Relaxed structures: Cmcm TiSi2(010) on Pnma SnSe(100)

9 cells of TiSi2(010) on 6 of SnSe(100), with [201] along [010]; the film is strained by +4.9% and −4.0% in the plane and −0.2% along its normal. The learned potential PET-MAD placed the film on the substrate, for up to three pairs of terminations. DFT then relaxed up to 6 Å on each side of the interface, with the rest of the substrate held and the rest of the film rigid, and the same atoms of each slab alone.

The interface (48 Se, 72 Si, 48 Sn and 36 Ti atoms), relaxed in r2SCAN+rVV10:
204
Lattice="-8.2244 0 0 -4.1122 -13.8242 0 0 0 48" pbc="T T F"
Sn -9.268 -9.698 7.045
Sn -5.156 -9.698 7.045
Sn -9.268 -5.09 7.045
Sn -5.156 -5.09 7.045
Sn -5.156 -0.482 7.045
Sn -1.044 -0.482 7.045
Se -11.324 -11.554 7.35
Se -7.212 -11.554 7.35
Se -7.212 -6.946 7.35
Se -3.1 -6.946 7.35
Se -7.212 -2.338 7.35
Se -3.1 -2.338 7.35
Se -9.27 -9.249 9.747
Se -5.158 -9.249 9.747
Se -9.27 -4.641 9.747
Se -5.158 -4.641 9.747
Se -5.158 -0.033 9.747
Se -1.046 -0.033 9.747
Sn -11.327 -12.014 10.049
Sn -7.215 -12.014 10.049
Sn -7.215 -7.406 10.049
Sn -3.103 -7.406 10.049
Sn -7.215 -2.798 10.049
Sn -3.103 -2.798 10.049
Sn -9.252 -10.955 12.808
Sn -5.14 -10.955 12.808
Sn -9.252 -6.347 12.808
Sn -5.14 -6.347 12.808
Sn -5.14 -1.739 12.808
Sn -1.028 -1.739 12.808
Se -11.309 -13.736 13.144
Se -7.196 -13.736 13.144
Se -7.196 -9.128 13.144
Se -3.084 -9.128 13.144
Se -7.196 -4.519 13.144
Se -3.084 -4.519 13.144
Se -9.252 -11.432 15.533
Se -5.14 -11.432 15.533
Se -9.252 -6.824 15.533
Se -5.14 -6.824 15.533
Se -5.14 -2.216 15.533
Se -1.028 -2.216 15.533
Sn -11.309 -13.259 15.869
Sn -7.196 -13.259 15.869
Sn -7.196 -8.651 15.869
Sn -3.084 -8.651 15.869
Sn -7.196 -4.043 15.869
Sn -3.084 -4.043 15.869
Sn -9.252 -9.781 18.552
Sn -5.14 -9.781 18.552
Sn -9.252 -5.173 18.552
Sn -5.14 -5.173 18.552
Sn -5.14 -0.565 18.552
Sn -1.028 -0.565 18.552
Se -11.309 -11.609 18.887
Se -7.196 -11.609 18.887
Se -7.196 -7.001 18.887
Se -3.084 -7.001 18.887
Se -7.196 -2.393 18.887
Se -3.084 -2.393 18.887
Se -9.252 -9.305 21.276
Se -5.14 -9.305 21.276
Se -9.252 -4.697 21.276
Se -5.14 -4.697 21.276
Se -5.14 -0.089 21.276
Se -1.028 -0.089 21.276
Sn -11.309 -12.085 21.612
Sn -7.196 -12.085 21.612
Sn -7.196 -7.477 21.612
Sn -3.084 -7.477 21.612
Sn -7.196 -2.869 21.612
Sn -3.084 -2.869 21.612
Sn -1.131 -1.636 23.992
Sn -9.181 -6.233 24.108
Sn -5.234 -10.932 24.226
Sn -5.363 -1.66 24.189
Sn -4.95 -6.402 24.413
Se -7.344 -13.76 24.517
Se -7.048 -4.562 24.54
Se -11.485 -13.721 24.595
Se -3.025 -4.388 24.564
Se -6.953 -8.859 24.65
Se -3.107 -9.31 24.835
Sn -9.295 -11.193 24.935
Se -1.062 -2.146 26.905
Se -9.162 -6.565 27.004
Sn -7.644 -4.394 27.19
Sn -3.255 -3.679 27.185
Se -5.454 -2.107 27.198
Sn -7.189 -13.731 27.311
Sn -10.387 -12.782 27.252
Se -5.382 -11.79 27.308
Sn -6.934 -8.309 27.273
Se -4.476 -6.479 27.345
Sn -3.754 -9.299 27.431
Se -8.679 -10.237 27.517
Ti -7.07 -11.167 29.431
Ti -4.866 -0.539 29.379
Ti -3.932 -12.642 29.46
Ti -10.251 -9.73 29.533
Ti -5.308 -8.045 29.484
Ti -3.543 -5.15 29.498
Ti -6.551 -3.438 29.529
Ti -1.622 -1.958 29.513
Ti -8.48 -6.609 29.573
Si -2.7 -7.417 30.047
Si -9.175 -4.286 30.039
Si -7.411 -1.155 29.958
Si -6.422 -13.486 30.09
Si -9.596 -12.032 30.069
Si -4.604 -10.366 30.101
Si -7.773 -8.887 30.143
Si -6.047 -5.778 30.058
Si -4.075 -2.788 30.068
Si -10.553 -13.524 31.589
Si -5.492 -11.952 31.632
Si -8.707 -10.456 31.64
Si -1.854 -5.827 31.619
Si -5.064 -4.288 31.623
Si -8.238 -2.726 31.568
Si -3.222 -1.217 31.611
Si -3.665 -8.883 31.662
Si -6.876 -7.337 31.666
Ti -8.019 -12.744 32.264
Ti -11.211 -11.207 32.259
Ti -6.19 -9.655 32.279
Ti -9.392 -8.137 32.268
Ti -4.373 -6.586 32.264
Ti -7.571 -5.034 32.26
Ti -2.539 -3.522 32.252
Ti -5.723 -1.975 32.255
Ti -0.706 -0.439 32.252
Si -3.907 -12.735 34.229
Si -7.107 -11.2 34.239
Si -10.306 -9.665 34.236
Si -5.276 -8.122 34.245
Si -8.476 -6.586 34.234
Si -3.45 -5.051 34.233
Si -6.653 -3.517 34.23
Si -4.139 -2.751 34.249
Si -1.623 -1.982 34.231
Si -7.335 -1.218 34.245
Si -4.825 -0.451 34.236
Si -6.423 -13.504 34.254
Si -9.618 -11.969 34.254
Si -4.594 -10.433 34.255
Si -7.791 -8.894 34.264
Si -2.769 -7.356 34.252
Si -5.968 -5.82 34.256
Si -9.166 -4.284 34.252
Ti -10.533 -13.502 36.22
Ti -5.507 -11.966 36.22
Ti -8.706 -10.43 36.22
Ti -3.68 -8.894 36.22
Ti -6.878 -7.358 36.22
Ti -1.852 -5.822 36.22
Ti -5.05 -4.286 36.22
Ti -8.249 -2.75 36.22
Ti -3.223 -1.214 36.22
Si -8.017 -12.734 36.829
Si -11.215 -11.197 36.829
Si -6.189 -9.662 36.829
Si -9.387 -8.126 36.829
Si -4.361 -6.589 36.829
Si -7.56 -5.053 36.829
Si -2.534 -3.517 36.829
Si -5.732 -1.981 36.829
Si -0.706 -0.445 36.829
Si -3.904 -12.734 38.426
Si -7.102 -11.198 38.426
Si -10.301 -9.662 38.426
Si -5.275 -8.126 38.426
Si -8.473 -6.589 38.426
Si -3.447 -5.053 38.426
Si -6.645 -3.518 38.426
Si -1.619 -1.981 38.426
Si -4.818 -0.445 38.426
Ti -6.418 -13.503 38.952
Ti -9.617 -11.967 38.952
Ti -4.59 -10.431 38.952
Ti -7.789 -8.895 38.952
Ti -2.763 -7.359 38.952
Ti -5.961 -5.823 38.952
Ti -9.16 -4.287 38.952
Ti -4.133 -2.751 38.952
Ti -7.332 -1.215 38.952
Si -10.52 -13.504 40.955
Si -8.021 -12.738 40.971
Si -5.494 -11.968 40.955
Si -11.219 -11.201 40.971
Si -8.693 -10.432 40.955
Si -6.193 -9.665 40.971
Si -3.667 -8.896 40.955
Si -9.392 -8.129 40.971
Si -6.865 -7.36 40.955
Si -4.365 -6.593 40.971
Si -1.839 -5.824 40.955
Si -7.564 -5.057 40.971
Si -5.037 -4.287 40.955
Si -2.538 -3.521 40.971
Si -8.236 -2.751 40.955
Si -5.736 -1.985 40.971
Si -3.21 -1.216 40.955
Si -0.71 -0.449 40.971

The strained slab of Cmcm TiSi2(010) alone (72 Si and 36 Ti atoms), relaxed in r2SCAN+rVV10:
108
Lattice="-8.2244 0 0 -4.1122 -13.8242 0 0 0 25.6" pbc="T T F"
Ti -3.962 -12.786 7.099
Ti -7.16 -11.25 7.099
Ti -10.358 -9.714 7.099
Ti -5.332 -8.178 7.099
Ti -8.531 -6.642 7.099
Ti -3.505 -5.106 7.099
Ti -6.703 -3.57 7.099
Ti -1.677 -2.034 7.099
Ti -4.875 -0.498 7.099
Si -6.474 -13.554 7.308
Si -9.673 -12.018 7.308
Si -4.647 -10.482 7.308
Si -7.845 -8.946 7.308
Si -2.819 -7.41 7.308
Si -6.018 -5.874 7.308
Si -9.216 -4.338 7.308
Si -4.19 -2.802 7.308
Si -7.388 -1.266 7.308
Si -10.587 -13.554 9.015
Si -5.561 -12.018 9.015
Si -8.759 -10.482 9.015
Si -3.733 -8.946 9.015
Si -6.931 -7.41 9.015
Si -1.905 -5.874 9.015
Si -5.104 -4.338 9.015
Si -8.302 -2.802 9.015
Si -3.276 -1.266 9.015
Ti -8.074 -12.786 9.71
Ti -11.272 -11.25 9.71
Ti -6.246 -9.714 9.71
Ti -9.444 -8.178 9.71
Ti -4.418 -6.642 9.71
Ti -7.617 -5.106 9.71
Ti -2.591 -3.57 9.71
Ti -5.789 -2.034 9.71
Ti -0.763 -0.498 9.71
Si -6.474 -13.554 11.701
Si -3.961 -12.786 11.675
Si -9.673 -12.018 11.701
Si -7.159 -11.25 11.675
Si -4.647 -10.482 11.701
Si -10.357 -9.714 11.675
Si -7.845 -8.946 11.701
Si -5.331 -8.178 11.675
Si -2.819 -7.41 11.701
Si -8.53 -6.642 11.675
Si -6.017 -5.874 11.701
Si -3.504 -5.106 11.675
Si -9.216 -4.338 11.701
Si -6.702 -3.57 11.675
Si -4.19 -2.802 11.701
Si -1.676 -2.034 11.675
Si -7.388 -1.265 11.701
Si -4.874 -0.498 11.675
Ti -10.586 -13.554 13.674
Ti -5.56 -12.018 13.674
Ti -8.758 -10.482 13.674
Ti -3.732 -8.946 13.674
Ti -6.93 -7.41 13.674
Ti -1.904 -5.874 13.674
Ti -5.103 -4.338 13.674
Ti -8.301 -2.802 13.674
Ti -3.275 -1.266 13.674
Si -8.069 -12.786 14.284
Si -11.267 -11.249 14.284
Si -6.241 -9.713 14.284
Si -9.44 -8.177 14.284
Si -4.414 -6.641 14.284
Si -7.612 -5.105 14.284
Si -2.586 -3.569 14.284
Si -5.785 -2.033 14.284
Si -0.758 -0.497 14.284
Si -3.956 -12.786 15.88
Si -7.155 -11.25 15.88
Si -10.353 -9.713 15.88
Si -5.327 -8.177 15.88
Si -8.525 -6.641 15.88
Si -3.499 -5.105 15.88
Si -6.698 -3.569 15.88
Si -1.672 -2.033 15.88
Si -4.87 -0.497 15.88
Ti -6.47 -13.555 16.406
Ti -9.669 -12.019 16.406
Ti -4.643 -10.483 16.406
Ti -7.841 -8.947 16.406
Ti -2.815 -7.411 16.406
Ti -6.014 -5.875 16.406
Ti -9.212 -4.339 16.406
Ti -4.186 -2.803 16.406
Ti -7.384 -1.267 16.406
Si -10.573 -13.556 18.41
Si -8.073 -12.79 18.425
Si -5.547 -12.02 18.41
Si -11.271 -11.253 18.425
Si -8.745 -10.484 18.41
Si -6.245 -9.717 18.425
Si -3.719 -8.948 18.41
Si -9.444 -8.181 18.425
Si -6.918 -7.412 18.41
Si -4.418 -6.645 18.425
Si -1.891 -5.876 18.41
Si -7.616 -5.109 18.425
Si -5.09 -4.339 18.41
Si -2.59 -3.573 18.425
Si -8.288 -2.804 18.41
Si -5.789 -2.037 18.425
Si -3.262 -1.267 18.41
Si -0.763 -0.501 18.425

The interface (48 Se, 72 Si, 48 Sn and 36 Ti atoms), relaxed in r2SCAN+rVV10:
204
Lattice="-8.2244 0 0 -4.1122 -13.8242 0 0 0 48" pbc="T T F"
Sn -9.268 -9.698 6.759
Sn -5.156 -9.698 6.759
Sn -9.268 -5.09 6.759
Sn -5.156 -5.09 6.759
Sn -5.156 -0.482 6.759
Sn -1.044 -0.482 6.759
Se -11.324 -11.554 7.065
Se -7.212 -11.554 7.065
Se -7.212 -6.946 7.065
Se -3.1 -6.946 7.065
Se -7.212 -2.338 7.065
Se -3.1 -2.338 7.065
Se -9.27 -9.249 9.462
Se -5.158 -9.249 9.462
Se -9.27 -4.641 9.462
Se -5.158 -4.641 9.462
Se -5.158 -0.033 9.462
Se -1.046 -0.033 9.462
Sn -11.327 -12.014 9.764
Sn -7.215 -12.014 9.764
Sn -7.215 -7.406 9.764
Sn -3.103 -7.406 9.764
Sn -7.215 -2.798 9.764
Sn -3.103 -2.798 9.764
Sn -9.252 -10.955 12.524
Sn -5.14 -10.955 12.524
Sn -9.252 -6.347 12.524
Sn -5.14 -6.347 12.524
Sn -5.14 -1.739 12.524
Sn -1.028 -1.739 12.524
Se -11.309 -13.736 12.859
Se -7.196 -13.736 12.859
Se -7.196 -9.128 12.859
Se -3.084 -9.128 12.859
Se -7.196 -4.519 12.859
Se -3.084 -4.519 12.859
Se -9.252 -11.432 15.248
Se -5.14 -11.432 15.248
Se -9.252 -6.824 15.248
Se -5.14 -6.824 15.248
Se -5.14 -2.216 15.248
Se -1.028 -2.216 15.248
Sn -11.309 -13.259 15.584
Sn -7.196 -13.259 15.584
Sn -7.196 -8.651 15.584
Sn -3.084 -8.651 15.584
Sn -7.196 -4.043 15.584
Sn -3.084 -4.043 15.584
Sn -9.252 -9.781 18.267
Sn -5.14 -9.781 18.267
Sn -9.252 -5.173 18.267
Sn -5.14 -5.173 18.267
Sn -5.14 -0.565 18.267
Sn -1.028 -0.565 18.267
Se -11.309 -11.609 18.602
Se -7.196 -11.609 18.602
Se -7.196 -7.001 18.602
Se -3.084 -7.001 18.602
Se -7.196 -2.393 18.602
Se -3.084 -2.393 18.602
Se -9.252 -9.305 20.991
Se -5.14 -9.305 20.991
Se -9.252 -4.697 20.991
Se -5.14 -4.697 20.991
Se -5.14 -0.089 20.991
Se -1.028 -0.089 20.991
Sn -11.309 -12.085 21.327
Sn -7.196 -12.085 21.327
Sn -7.196 -7.477 21.327
Sn -3.084 -7.477 21.327
Sn -7.196 -2.869 21.327
Sn -3.084 -2.869 21.327
Sn -5.202 -10.876 23.816
Sn -9.178 -10.768 23.926
Sn -5.148 -1.819 24.109
Sn -1.034 -1.639 24.128
Se -11.207 -13.682 24.192
Se -3.157 -9.072 24.182
Sn -9.234 -6.409 24.193
Sn -5.02 -6.197 24.208
Se -7.287 -13.761 24.404
Se -7.101 -8.992 24.369
Se -7.249 -4.567 24.588
Se -2.912 -4.394 24.555
Se -5.057 -11.628 26.69
Se -9.339 -10.99 26.737
Sn -11.239 -13.483 26.892
Sn -3.136 -9.074 26.918
Se -9.34 -7.168 26.987
Se -5.381 -2.363 26.962
Se -0.932 -1.593 27.025
Se -4.847 -6.367 27.064
Sn -7.13 -13.505 27.277
Sn -7.268 -9.057 27.307
Sn -6.989 -4.603 27.336
Sn -3.223 -4.112 27.317
Si -5.517 -11.916 29.245
Si -8.787 -10.534 29.409
Si -10.569 -13.53 29.513
Si -3.771 -8.968 29.532
Si -1.863 -5.911 29.521
Si -8.368 -2.728 29.47
Si -6.95 -7.323 29.753
Si -5.112 -4.337 29.836
Si -3.267 -1.325 29.779
Ti -8.045 -12.818 30.057
Ti -11.266 -11.243 30.141
Ti -6.286 -9.66 30.069
Ti -9.448 -8.201 30.085
Ti -4.412 -6.65 30.095
Ti -7.634 -5.019 30.113
Ti -2.598 -3.629 30.116
Ti -5.808 -2.02 30.081
Ti -0.773 -0.437 30.085
Si -7.162 -11.239 32.026
Si -7.404 -1.247 32.047
Si -6.468 -13.536 32.058
Si -3.97 -12.766 32.058
Si -9.671 -12.015 32.065
Si -4.656 -10.468 32.062
Si -10.359 -9.712 32.061
Si -7.859 -8.938 32.061
Si -5.342 -8.159 32.06
Si -2.819 -7.407 32.056
Si -8.544 -6.636 32.058
Si -6.021 -5.85 32.081
Si -3.506 -5.112 32.076
Si -9.225 -4.328 32.078
Si -6.711 -3.541 32.073
Si -4.201 -2.805 32.082
Si -1.671 -2.016 32.057
Si -4.877 -0.497 32.051
Ti -10.592 -13.545 34.061
Ti -5.571 -12.003 34.067
Ti -8.758 -10.475 34.062
Ti -3.738 -8.934 34.063
Ti -6.938 -7.399 34.062
Ti -1.907 -5.865 34.073
Ti -5.109 -4.326 34.073
Ti -8.311 -2.788 34.071
Ti -3.279 -1.254 34.058
Si -8.079 -12.775 34.661
Si -11.277 -11.239 34.661
Si -6.251 -9.703 34.661
Si -9.45 -8.166 34.661
Si -4.423 -6.63 34.661
Si -7.622 -5.095 34.661
Si -2.596 -3.558 34.661
Si -5.794 -2.022 34.661
Si -0.768 -0.486 34.661
Si -3.965 -12.775 36.227
Si -7.164 -11.239 36.227
Si -10.362 -9.703 36.227
Si -5.336 -8.167 36.227
Si -8.534 -6.631 36.227
Si -3.508 -5.095 36.227
Si -6.707 -3.559 36.227
Si -1.681 -2.023 36.227
Si -4.879 -0.487 36.227
Ti -6.478 -13.543 36.802
Ti -9.676 -12.007 36.802
Ti -4.65 -10.471 36.802
Ti -7.848 -8.935 36.802
Ti -2.823 -7.399 36.802
Ti -6.021 -5.863 36.802
Ti -9.219 -4.327 36.802
Ti -4.193 -2.791 36.802
Ti -7.392 -1.255 36.802
Si -10.591 -13.542 38.792
Si -8.076 -12.774 38.811
Si -5.565 -12.006 38.792
Si -11.275 -11.238 38.811
Si -8.764 -10.47 38.792
Si -6.249 -9.703 38.811
Si -3.738 -8.934 38.792
Si -9.447 -8.166 38.811
Si -6.936 -7.398 38.792
Si -4.421 -6.63 38.811
Si -1.91 -5.862 38.792
Si -7.62 -5.094 38.811
Si -5.108 -4.326 38.792
Si -2.594 -3.558 38.811
Si -8.307 -2.79 38.792
Si -5.792 -2.022 38.811
Si -3.281 -1.254 38.792
Si -0.766 -0.486 38.811
Ti -3.968 -12.777 40.763
Ti -7.167 -11.241 40.763
Ti -10.365 -9.705 40.763
Ti -5.339 -8.169 40.763
Ti -8.537 -6.633 40.763
Ti -3.511 -5.097 40.763
Ti -6.71 -3.561 40.763
Ti -1.684 -2.025 40.763
Ti -4.882 -0.489 40.763
Si -6.481 -13.544 41.363
Si -9.679 -12.008 41.363
Si -4.653 -10.472 41.363
Si -7.851 -8.936 41.363
Si -2.825 -7.4 41.363
Si -6.024 -5.864 41.363
Si -9.222 -4.328 41.363
Si -4.196 -2.792 41.363
Si -7.394 -1.256 41.363

The strained slab of Cmcm TiSi2(010) alone (72 Si and 36 Ti atoms), relaxed in r2SCAN+rVV10:
108
Lattice="-8.2244 0 0 -4.1122 -13.8242 0 0 0 25.6" pbc="T T F"
Si -10.588 -13.511 7
Si -5.562 -11.975 7
Si -8.761 -10.439 7
Si -3.735 -8.903 7
Si -6.933 -7.367 7.001
Si -1.907 -5.831 7
Si -5.106 -4.295 7
Si -8.304 -2.759 7
Si -3.278 -1.223 7
Ti -8.075 -12.743 7.462
Ti -11.274 -11.207 7.462
Ti -6.248 -9.671 7.462
Ti -9.446 -8.135 7.462
Ti -4.42 -6.599 7.462
Ti -7.619 -5.063 7.462
Ti -2.592 -3.527 7.462
Ti -5.791 -1.991 7.462
Ti -0.765 -0.455 7.462
Si -6.476 -13.511 9.429
Si -3.963 -12.743 9.418
Si -9.675 -11.975 9.429
Si -7.162 -11.207 9.418
Si -4.649 -10.44 9.429
Si -10.36 -9.671 9.418
Si -7.847 -8.903 9.429
Si -5.334 -8.135 9.418
Si -2.821 -7.367 9.429
Si -8.533 -6.599 9.418
Si -6.02 -5.831 9.429
Si -3.506 -5.063 9.418
Si -9.218 -4.295 9.429
Si -6.705 -3.527 9.418
Si -4.192 -2.759 9.429
Si -1.679 -1.991 9.418
Si -7.39 -1.223 9.429
Si -4.877 -0.455 9.418
Ti -10.589 -13.511 11.42
Ti -5.563 -11.975 11.42
Ti -8.761 -10.439 11.42
Ti -3.735 -8.903 11.42
Ti -6.934 -7.367 11.42
Ti -1.908 -5.831 11.42
Ti -5.106 -4.295 11.42
Ti -8.304 -2.759 11.42
Ti -3.278 -1.223 11.42
Si -8.076 -12.743 12.022
Si -11.274 -11.207 12.022
Si -6.248 -9.671 12.022
Si -9.447 -8.135 12.022
Si -4.421 -6.599 12.022
Si -7.619 -5.063 12.022
Si -2.593 -3.527 12.022
Si -5.792 -1.991 12.022
Si -0.765 -0.455 12.022
Si -3.962 -12.744 13.589
Si -7.161 -11.208 13.589
Si -10.359 -9.672 13.589
Si -5.333 -8.136 13.589
Si -8.532 -6.6 13.589
Si -3.506 -5.064 13.589
Si -6.704 -3.528 13.589
Si -1.678 -1.992 13.589
Si -4.876 -0.456 13.589
Ti -6.475 -13.512 14.163
Ti -9.673 -11.976 14.163
Ti -4.647 -10.44 14.163
Ti -7.846 -8.904 14.163
Ti -2.82 -7.368 14.163
Ti -6.018 -5.832 14.163
Ti -9.216 -4.296 14.163
Ti -4.191 -2.76 14.163
Ti -7.389 -1.224 14.163
Si -10.588 -13.511 16.154
Si -8.074 -12.743 16.173
Si -5.562 -11.975 16.154
Si -11.272 -11.207 16.173
Si -8.761 -10.439 16.154
Si -6.246 -9.671 16.173
Si -3.735 -8.903 16.154
Si -9.445 -8.135 16.173
Si -6.933 -7.367 16.154
Si -4.419 -6.599 16.173
Si -1.907 -5.831 16.154
Si -7.617 -5.063 16.173
Si -5.106 -4.295 16.154
Si -2.591 -3.527 16.173
Si -8.304 -2.759 16.154
Si -5.789 -1.991 16.173
Si -3.278 -1.223 16.154
Si -0.763 -0.455 16.173
Ti -3.966 -12.745 18.125
Ti -7.164 -11.21 18.125
Ti -10.362 -9.673 18.125
Ti -5.336 -8.137 18.125
Ti -8.535 -6.601 18.125
Ti -3.509 -5.065 18.125
Ti -6.707 -3.529 18.125
Ti -1.681 -1.993 18.125
Ti -4.879 -0.457 18.125
Si -6.478 -13.513 18.724
Si -9.676 -11.977 18.724
Si -4.65 -10.441 18.724
Si -7.849 -8.905 18.724
Si -2.823 -7.369 18.724
Si -6.021 -5.833 18.724
Si -9.219 -4.297 18.724
Si -4.193 -2.761 18.724
Si -7.392 -1.225 18.724

The interface (48 Se, 72 Si, 48 Sn and 36 Ti atoms), relaxed in r2SCAN+rVV10:
204
Lattice="-8.2244 0 0 -4.1122 -13.8242 0 0 0 48" pbc="T T F"
Sn -9.268 -9.698 6.753
Sn -5.156 -9.698 6.753
Sn -9.268 -5.09 6.753
Sn -5.156 -5.09 6.753
Sn -5.156 -0.482 6.753
Sn -1.044 -0.482 6.753
Se -11.324 -11.554 7.058
Se -7.212 -11.554 7.058
Se -7.212 -6.946 7.058
Se -3.1 -6.946 7.058
Se -7.212 -2.338 7.058
Se -3.1 -2.338 7.058
Se -9.27 -9.249 9.456
Se -5.158 -9.249 9.456
Se -9.27 -4.641 9.456
Se -5.158 -4.641 9.456
Se -5.158 -0.033 9.456
Se -1.046 -0.033 9.456
Sn -11.327 -12.014 9.758
Sn -7.215 -12.014 9.758
Sn -7.215 -7.406 9.758
Sn -3.103 -7.406 9.758
Sn -7.215 -2.798 9.758
Sn -3.103 -2.798 9.758
Sn -9.252 -10.955 12.517
Sn -5.14 -10.955 12.517
Sn -9.252 -6.347 12.517
Sn -5.14 -6.347 12.517
Sn -5.14 -1.739 12.517
Sn -1.028 -1.739 12.517
Se -11.309 -13.736 12.853
Se -7.196 -13.736 12.853
Se -7.196 -9.128 12.853
Se -3.084 -9.128 12.853
Se -7.196 -4.519 12.853
Se -3.084 -4.519 12.853
Se -9.252 -11.432 15.242
Se -5.14 -11.432 15.242
Se -9.252 -6.824 15.242
Se -5.14 -6.824 15.242
Se -5.14 -2.216 15.242
Se -1.028 -2.216 15.242
Sn -11.309 -13.259 15.578
Sn -7.196 -13.259 15.578
Sn -7.196 -8.651 15.578
Sn -3.084 -8.651 15.578
Sn -7.196 -4.043 15.578
Sn -3.084 -4.043 15.578
Sn -9.252 -9.781 18.26
Sn -5.14 -9.781 18.26
Sn -9.252 -5.173 18.26
Sn -5.14 -5.173 18.26
Sn -5.14 -0.565 18.26
Sn -1.028 -0.565 18.26
Se -11.309 -11.609 18.596
Se -7.196 -11.609 18.596
Se -7.196 -7.001 18.596
Se -3.084 -7.001 18.596
Se -7.196 -2.393 18.596
Se -3.084 -2.393 18.596
Se -9.252 -9.305 20.985
Se -5.14 -9.305 20.985
Se -9.252 -4.697 20.985
Se -5.14 -4.697 20.985
Se -5.14 -0.089 20.985
Se -1.028 -0.089 20.985
Sn -11.309 -12.085 21.321
Sn -7.196 -12.085 21.321
Sn -7.196 -7.477 21.321
Sn -3.084 -7.477 21.321
Sn -7.196 -2.869 21.321
Sn -3.084 -2.869 21.321
Sn -5.133 -1.734 23.891
Sn -9.243 -6.394 24.023
Sn -1.013 -1.758 24.035
Sn -9.237 -10.994 24.083
Sn -5.073 -10.986 24.064
Sn -5.113 -6.322 24.052
Se -11.315 -13.737 24.284
Se -7.167 -13.786 24.377
Se -7.154 -9.178 24.387
Se -7.206 -4.55 24.385
Se -3.033 -4.548 24.382
Se -3.044 -9.182 24.497
Se -5.214 -2.135 26.576
Se -9.147 -11.522 26.821
Se -5.131 -11.431 26.78
Se -9.185 -6.838 26.768
Se -5.163 -6.662 26.816
Se -1.001 -2.166 26.861
Sn -11.258 -13.27 27.071
Sn -7.123 -8.587 27.057
Sn -7.136 -4.056 27.139
Sn -7.101 -13.401 27.157
Sn -3.179 -3.909 27.168
Sn -3.046 -8.596 27.358
Si -11.563 -12.926 29.933
Si -9.691 -9.86 29.906
Si -7.224 -9.083 29.888
Si -2.749 -5.245 29.935
Si -8.631 -4.509 29.941
Si -5.886 -3.696 29.91
Si -3.514 -2.896 29.947
Si -1.004 -2.143 29.868
Si -4.359 -0.622 29.884
Si -5.751 -13.624 29.968
Si -6.511 -11.364 30.024
Si -3.911 -10.598 30.004
Si -4.62 -8.305 29.997
Si -10.378 -7.542 30.047
Si -7.823 -6.74 30.015
Si -5.324 -6.012 30.031
Si -6.679 -1.408 29.98
Si -8.987 -12.143 30.105
Ti -7.617 -2.953 31.925
Ti -2.605 -1.359 31.933
Ti -9.957 -13.686 32.035
Ti -4.892 -12.137 32.015
Ti -8.089 -10.601 32.049
Ti -3.04 -9.066 32.018
Ti -6.249 -7.548 32.009
Ti -9.432 -6.003 32.046
Ti -4.367 -4.45 32.002
Si -10.597 -11.373 32.534
Si -3.732 -6.765 32.538
Si -1.897 -3.68 32.524
Si -5.109 -2.157 32.524
Si -8.32 -0.635 32.537
Si -7.421 -12.901 32.557
Si -5.562 -9.843 32.555
Si -8.761 -8.299 32.562
Si -6.904 -5.239 32.55
Si -11.508 -12.911 34.138
Si -6.479 -11.373 34.146
Si -9.679 -9.843 34.145
Si -4.649 -8.298 34.141
Si -7.842 -6.767 34.144
Si -2.82 -5.227 34.135
Si -6.018 -3.691 34.138
Si -0.995 -2.16 34.137
Si -4.194 -0.626 34.144
Ti -5.792 -13.678 34.748
Ti -8.99 -12.142 34.748
Ti -3.964 -10.606 34.748
Ti -7.162 -9.07 34.748
Ti -10.361 -7.534 34.748
Ti -5.335 -5.998 34.748
Ti -8.533 -4.462 34.748
Ti -3.507 -2.926 34.748
Ti -6.705 -1.39 34.748
Si -9.906 -13.677 36.725
Si -7.393 -12.911 36.73
Si -4.88 -12.141 36.725
Si -10.591 -11.375 36.73
Si -8.079 -10.605 36.725
Si -5.565 -9.838 36.73
Si -3.052 -9.069 36.725
Si -8.763 -8.303 36.73
Si -6.251 -7.533 36.725
Si -3.737 -6.766 36.73
Si -9.449 -5.997 36.725
Si -6.936 -5.231 36.73
Si -4.423 -4.461 36.725
Si -1.91 -3.695 36.73
Si -7.622 -2.925 36.725
Si -5.108 -2.158 36.73
Si -2.596 -1.389 36.725
Si -8.306 -0.622 36.73
Ti -11.506 -12.913 38.682
Ti -6.48 -11.377 38.682
Ti -9.679 -9.841 38.682
Ti -4.653 -8.305 38.682
Ti -7.851 -6.769 38.682
Ti -2.825 -5.233 38.682
Ti -6.023 -3.697 38.682
Ti -0.997 -2.161 38.682
Ti -4.196 -0.625 38.682
Si -5.794 -13.679 39.349
Si -8.993 -12.143 39.349
Si -3.967 -10.607 39.349
Si -7.165 -9.071 39.349
Si -10.364 -7.535 39.349
Si -5.337 -5.999 39.349
Si -8.536 -4.463 39.349
Si -3.51 -2.927 39.349
Si -6.708 -1.391 39.349
Si -9.908 -13.679 41.043
Si -4.882 -12.143 41.043
Si -8.08 -10.607 41.043
Si -3.054 -9.071 41.043
Si -6.253 -7.535 41.043
Si -9.451 -5.998 41.043
Si -4.425 -4.463 41.043
Si -7.623 -2.926 41.043
Si -2.597 -1.391 41.043
Ti -7.395 -12.912 41.259
Ti -10.593 -11.376 41.259
Ti -5.567 -9.84 41.259
Ti -8.766 -8.304 41.259
Ti -3.74 -6.768 41.259
Ti -6.938 -5.232 41.259
Ti -1.912 -3.696 41.259
Ti -5.11 -2.16 41.259
Ti -8.309 -0.624 41.259
